Relaxed structures from a DFT study of the aqueous cleavage of the Si-N bond of Si(NH2)2F-NHSiH3 (a cluster model of silicon nitride) by H2SO4; 3 further explicit waters, its parts already together

They can include metastable forms and fragments. Learned potentials proposed many of the starting structures.

The reactants' complex (1 F, 16 H, 3 N, 7 O, 1 S and 2 Si atoms, singlet), relaxed in B3LYP-D4 in a continuum of water:
30
pbc="F F F"
N -1.518 3.271 0.555
Si -0.371 2.062 0.39
N -1.222 0.75 -0.532
F 0.027 1.271 1.736
N 1.057 2.589 -0.326
Si 2.741 2.201 -0.07
O 0.877 -2.896 -1.352
S 1.482 -1.431 -1.381
O 2.804 -1.603 -1.952
O 0.572 -0.623 -2.208
O 1.497 -0.942 0.002
O 0.273 -1.969 2.23
O -1.695 -2.914 -1.092
O -2.092 -1.366 1.094
H 0.779 -1.673 1.437
H -1.27 4.205 0.877
H -0.575 0.254 -1.191
H -1.995 1.112 -1.104
H -2.852 -1.352 1.694
H 3.503 3.475 -0.034
H 2.881 1.499 1.222
H 3.295 1.373 -1.166
H -1.624 0.011 0.098
H -2.015 -3.82 -0.96
H 0.907 3.284 -1.064
H -2.512 3.079 0.664
H -0.139 -2.894 -1.224
H 0.437 -2.922 2.294
H -1.955 -2.417 -0.275
H -1.297 -1.615 1.638

The products' complex (1 F, 16 H, 3 N, 7 O, 1 S and 2 Si atoms, singlet), relaxed in B3LYP-D4 in a continuum of water:
30
pbc="F F F"
N 1.794 -2.421 -1.306
Si 0.194 -1.815 -0.425
N -1.342 -1.333 0.615
F 0.113 -3.293 0.266
N 0.454 2.357 -0.241
Si 0.837 3.421 1.086
O 2.499 0.621 1.85
S 1.88 -0.687 1.75
O 0.846 -0.939 2.748
O 2.821 -1.79 1.598
O 1.093 -0.614 0.344
O -0.468 -1.478 -1.866
O -2.744 -0.155 -2.223
O -2.13 1.394 -0.086
H 1.638 -3.249 -1.891
H -3.546 -0.664 -2.03
H -1.122 -1.404 1.616
H -2.149 -1.941 0.443
H 0.887 1.43 -0.204
H 0.151 4.708 0.808
H 2.285 3.701 1.272
H 0.298 2.832 2.333
H -1.657 -0.358 0.453
H -1.228 1.829 -0.149
H 0.6 2.746 -1.174
H 2.523 -2.664 -0.625
H -2.698 2.008 0.403
H 2.19 -1.699 -1.917
H -2.658 0.492 -1.479
H -1.359 -1.036 -1.971

An intermediate (1 F, 16 H, 3 N, 7 O, 1 S and 2 Si atoms, singlet), relaxed in B3LYP-D4 in a continuum of water:
30
pbc="F F F"
N 1.889 1.284 -1.439
Si 0.98 0.521 0.092
N 0.057 -0.487 1.467
F 2.44 -0.072 0.668
N 1.025 2.022 1.01
Si -0.164 3.256 1.096
O -2.422 -0.452 -0.112
S -1.832 0.326 -1.216
O -2.703 1.378 -1.702
O -1.333 -0.563 -2.282
O -0.578 1.041 -0.632
O 0.901 -1.049 -0.967
O -2.034 -3.208 0.051
O 0.657 -3.3 0.241
H 1.37 2.083 -1.815
H -2.522 -3.509 0.832
H 0.134 0.012 2.357
H -0.946 -0.592 1.262
H 1.858 2.166 1.579
H -0.414 3.952 -0.197
H -1.487 2.781 1.586
H 0.326 4.28 2.06
H 0.43 -1.43 1.62
H -0.334 -3.384 0.19
H 0.889 -1.963 -0.509
H 2.81 1.637 -1.163
H 1.019 -4.067 -0.229
H 2.041 0.632 -2.214
H -2.212 -2.242 -0.007
H 0.155 -1.053 -1.627

An intermediate (1 F, 16 H, 3 N, 7 O, 1 S and 2 Si atoms, singlet), relaxed in B3LYP-D4 in a continuum of water:
30
pbc="F F F"
N -0.938 1.001 1.689
Si 0.739 0.176 1.107
N 1.623 1.851 1.536
F 0.987 -0.322 2.696
N -0.288 -1.435 0.771
Si 0.459 -2.651 -0.335
O 0.062 1.43 -2.804
S 0.992 1.471 -1.674
O 2.222 0.709 -1.924
O 1.272 2.836 -1.221
O 0.238 0.756 -0.513
O 2.189 -0.536 0.576
O -1.993 -0.41 -2.799
O -2.777 -0.337 -0.195
H -1.157 0.782 2.665
H -1.229 0.213 -2.823
H 1.256 2.326 2.367
H 1.59 2.526 0.757
H -1.23 -1.187 0.403
H 0.907 -1.982 -1.566
H 1.54 -3.35 0.382
H -0.626 -3.61 -0.656
H 2.613 1.668 1.725
H -0.476 -1.884 1.676
H 2.464 -0.254 -0.317
H -1.735 0.686 1.115
H -2.561 -0.377 -1.162
H -0.933 2.024 1.612
H -1.613 -1.278 -3.005
H -3.595 -0.843 -0.082

An intermediate (1 F, 16 H, 3 N, 7 O, 1 S and 2 Si atoms, singlet), relaxed in B3LYP-D4 in a continuum of water:
30
pbc="F F F"
N 1.766 0.029 0.919
Si 0.263 -1.142 0.922
N -1.271 -2.319 1.158
F 0.859 -1.823 2.287
N 0.572 -1.779 -0.632
Si 1.863 -1.698 -1.801
O -0.666 0.237 1.216
S -2.204 0.636 1.05
O -2.59 0.134 -0.27
O -2.185 2.089 1.138
O -2.915 -0.013 2.137
O -0.999 0.956 -2.42
O 0.063 3.673 0.684
O 1.274 1.935 -1.127
H -1.608 0.678 -1.701
H 2.672 -0.444 0.841
H -0.976 -3.301 1.185
H -1.975 -2.244 0.415
H 0.491 1.59 -1.615
H 3.136 -1.377 -1.116
H 1.963 -3.027 -2.451
H 1.625 -0.678 -2.851
H -1.765 -2.137 2.039
H 0.897 2.608 -0.514
H -0.16 -2.405 -0.973
H 1.8 0.562 1.795
H -1.467 1.668 -2.881
H 0.561 3.737 1.514
H -0.72 3.12 0.901
H 1.695 0.736 0.151

An intermediate (1 F, 16 H, 3 N, 7 O, 1 S and 2 Si atoms, singlet), relaxed in B3LYP-D4 in a continuum of water:
30
pbc="F F F"
N 0.613 0.695 -1.828
Si 1.324 0.205 -0.301
N 2.525 -1.238 -0.292
F 2.664 1.244 -0.505
N 0.969 0.871 1.231
Si 1.796 2.162 2.035
O 0.553 -2.803 1.317
S -0.567 -2 0.82
O -1.576 -2.793 0.11
O -0.006 -1.034 -0.249
O -1.167 -1.172 1.881
O -2.84 -1.317 -1.887
O -1.971 1.078 -1.434
O -2.47 1.134 1.094
H 1.143 1.39 -2.354
H 0.379 -0.075 -2.459
H 2.619 -1.663 -1.224
H 3.47 -0.967 0.003
H 0.182 0.47 1.74
H 1.766 3.435 1.27
H 1.091 2.382 3.325
H 3.217 1.848 2.333
H -2.4 -1.89 -1.214
H 2.19 -1.989 0.334
H -2.574 -1.678 -2.747
H -2.318 0.145 -1.678
H -0.93 1.036 -1.568
H -2.163 1.165 -0.429
H -2.093 0.284 1.426
H -3.425 1.075 1.25

An intermediate (1 F, 16 H, 3 N, 7 O, 1 S and 2 Si atoms, singlet), relaxed in B3LYP-D4 in a continuum of water:
30
pbc="F F F"
N 0.115 1.329 -0.819
Si 0.495 -0.476 -1.123
N -0.904 -1.489 -1.383
F 0.65 -0.122 -2.772
N 2.135 -0.912 -0.948
Si 3.366 -0.885 -2.173
O -2.618 1.595 -0.042
S -3.217 0.373 0.502
O -2.306 -0.261 1.484
O -4.566 0.54 0.998
O -3.339 -0.651 -0.694
O 0.221 -0.736 0.721
O 1.478 0.684 2.43
O -0.962 1.365 3.389
H 0.313 1.905 -1.645
H 1.978 0.193 3.101
H -2.394 -0.934 -1.019
H -1.017 -1.796 -2.35
H 2.44 -1.251 -0.036
H 4.623 -1.332 -1.522
H 3.576 0.475 -2.729
H 3.069 -1.799 -3.305
H -0.955 -2.312 -0.777
H -1.502 0.851 2.751
H -0.716 -0.636 1.047
H 0.671 1.712 -0.045
H -1.215 2.29 3.242
H -0.882 1.498 -0.563
H 0.658 1.009 2.887
H 0.806 -0.225 1.393

An intermediate (1 F, 16 H, 3 N, 7 O, 1 S and 2 Si atoms, singlet), relaxed in B3LYP-D4 in a continuum of water:
30
pbc="F F F"
N 0.124 1.454 -0.804
Si 0.522 -0.328 -1.12
N -0.933 -1.359 -1.596
F 0.755 0.042 -2.747
N 2.093 -0.929 -0.914
Si 3.378 -0.978 -2.091
O -2.437 1.823 0.179
S -3.156 0.556 0.481
O -2.283 -0.252 1.425
O -4.45 0.811 1.114
O -3.303 -0.234 -0.772
O 0.076 -0.686 0.599
O 1.349 0.373 2.504
O -1.048 1.056 3.531
H 0.275 2.046 -1.629
H 1.798 -0.251 3.096
H -1.867 -0.924 -1.34
H -0.96 -1.542 -2.606
H 2.326 -1.323 -0.002
H 3.723 0.375 -2.589
H 3.039 -1.831 -3.256
H 4.555 -1.555 -1.398
H -0.922 -2.272 -1.123
H -1.576 0.645 2.805
H -0.897 -0.552 0.932
H 0.719 1.83 -0.054
H -1.252 2.003 3.488
H -0.867 1.623 -0.472
H 0.543 0.686 2.999
H 0.676 -0.306 1.36

An intermediate (1 F, 16 H, 3 N, 7 O, 1 S and 2 Si atoms, singlet), relaxed in B3LYP-D4 in a continuum of water:
30
pbc="F F F"
N 1.637 1.36 -1.638
Si 1.614 0.551 0.127
N 1.864 -0.298 1.87
F 3.239 0.789 0.151
N 0.55 1.748 0.738
Si -0.465 1.854 2.145
O -2.739 -0.221 -3.422
S -1.648 0.102 -2.515
O -1.096 1.442 -2.699
O -0.601 -0.936 -2.511
O -2.238 0.146 -1.046
O 1.101 -0.911 -0.445
O -2.771 -2.147 -0.033
O -0.333 -2.862 0.89
H 2.06 2.295 -1.622
H -2.473 -0.79 -0.691
H 2.276 0.324 2.574
H 1.014 -0.701 2.281
H 0.34 2.501 0.081
H -1.576 2.782 1.834
H -1 0.513 2.492
H 0.267 2.358 3.337
H 2.519 -1.083 1.775
H -1.9 -2.475 0.322
H 0.232 -2.174 0.468
H 2.2 0.808 -2.294
H -0.263 -2.695 1.843
H 0.699 1.467 -2.066
H -3.06 -2.814 -0.674
H 0.553 -0.935 -1.272

An intermediate (1 F, 16 H, 3 N, 7 O, 1 S and 2 Si atoms, singlet), relaxed in B3LYP-D4 in a continuum of water:
30
pbc="F F F"
N 1.139 -2.404 -0.44
Si 1.314 -0.552 0.043
N 1.602 1.31 0.456
F 2.855 -0.62 -0.474
N 0.121 -0.08 -1.256
Si 0.675 0.338 -2.943
O -3.563 2.208 0.422
S -2.345 1.55 0.926
O -2.519 0.072 0.963
O -2.018 2.038 2.296
O -1.184 1.882 0.024
O 0.791 -0.916 1.529
O -1.859 -1.943 -0.697
O 0.214 0.932 3.303
H 1.679 -2.995 0.202
H 1.467 -2.634 -1.385
H 0.701 1.8 0.597
H 2.11 1.826 -0.271
H -0.608 -0.837 -1.31
H 1.353 -0.862 -3.468
H 1.595 1.482 -2.798
H -0.545 0.679 -3.697
H 2.15 1.424 1.317
H -0.453 0.735 -0.861
H 0.595 -0.213 2.223
H 0.16 -2.716 -0.378
H -2.553 -2.161 -1.338
H -0.63 1.351 2.976
H -0.011 0.535 4.158
H -2.235 -1.23 -0.119

An intermediate (1 F, 16 H, 3 N, 7 O, 1 S and 2 Si atoms, singlet), relaxed in B3LYP-D4 in a continuum of water:
30
pbc="F F F"
N -1.56 -0.139 1.918
Si -1.013 -0.831 0.15
N -2.658 0.044 -0.489
F -1.959 -2.204 0.465
N -0.53 -1.381 -1.464
Si 0.418 -0.566 -2.632
O 0.546 2.964 -0.724
S -0.142 2.194 0.301
O -1.543 2.584 0.49
O 0.587 2.206 1.593
O -0.129 0.725 -0.184
O 0.386 -1.491 1.034
O 3.767 0.331 -0.151
O 2.099 0.106 1.833
H -0.776 -0.101 2.576
H 4.478 -0.329 -0.176
H -2.758 -0.125 -1.493
H -3.507 -0.317 -0.044
H -0.863 -2.305 -1.729
H 1.804 -0.24 -2.184
H -0.169 0.71 -3.124
H 0.556 -1.47 -3.808
H -2.645 1.063 -0.35
H 2.793 0.173 1.094
H 0.84 -2.15 0.489
H -1.974 0.799 1.91
H 1.589 0.979 1.812
H -2.252 -0.767 2.335
H 3.238 0.161 -0.951
H 1.378 -0.625 1.501

A reactant or product on its own (1 F, 5 H, 2 N, 4 O, 1 S and 1 Si atoms, singlet), relaxed in B3LYP-D4 in a continuum of water:
14
pbc="F F F"
N -0.337 -1.546 0.067
Si 0.781 -0.112 0.239
N 2.23 -0.283 -0.541
F 0.957 -0.09 1.823
O -0.053 1.152 -0.335
S -1.575 1.724 0.028
O -2.194 0.612 0.737
O -2.133 2 -1.276
O -1.311 2.888 0.844
H -1.268 -1.33 0.462
H -0.49 -1.807 -0.919
H 2.996 -0.846 -0.174
H 2.384 0.03 -1.498
H 0.012 -2.392 0.542
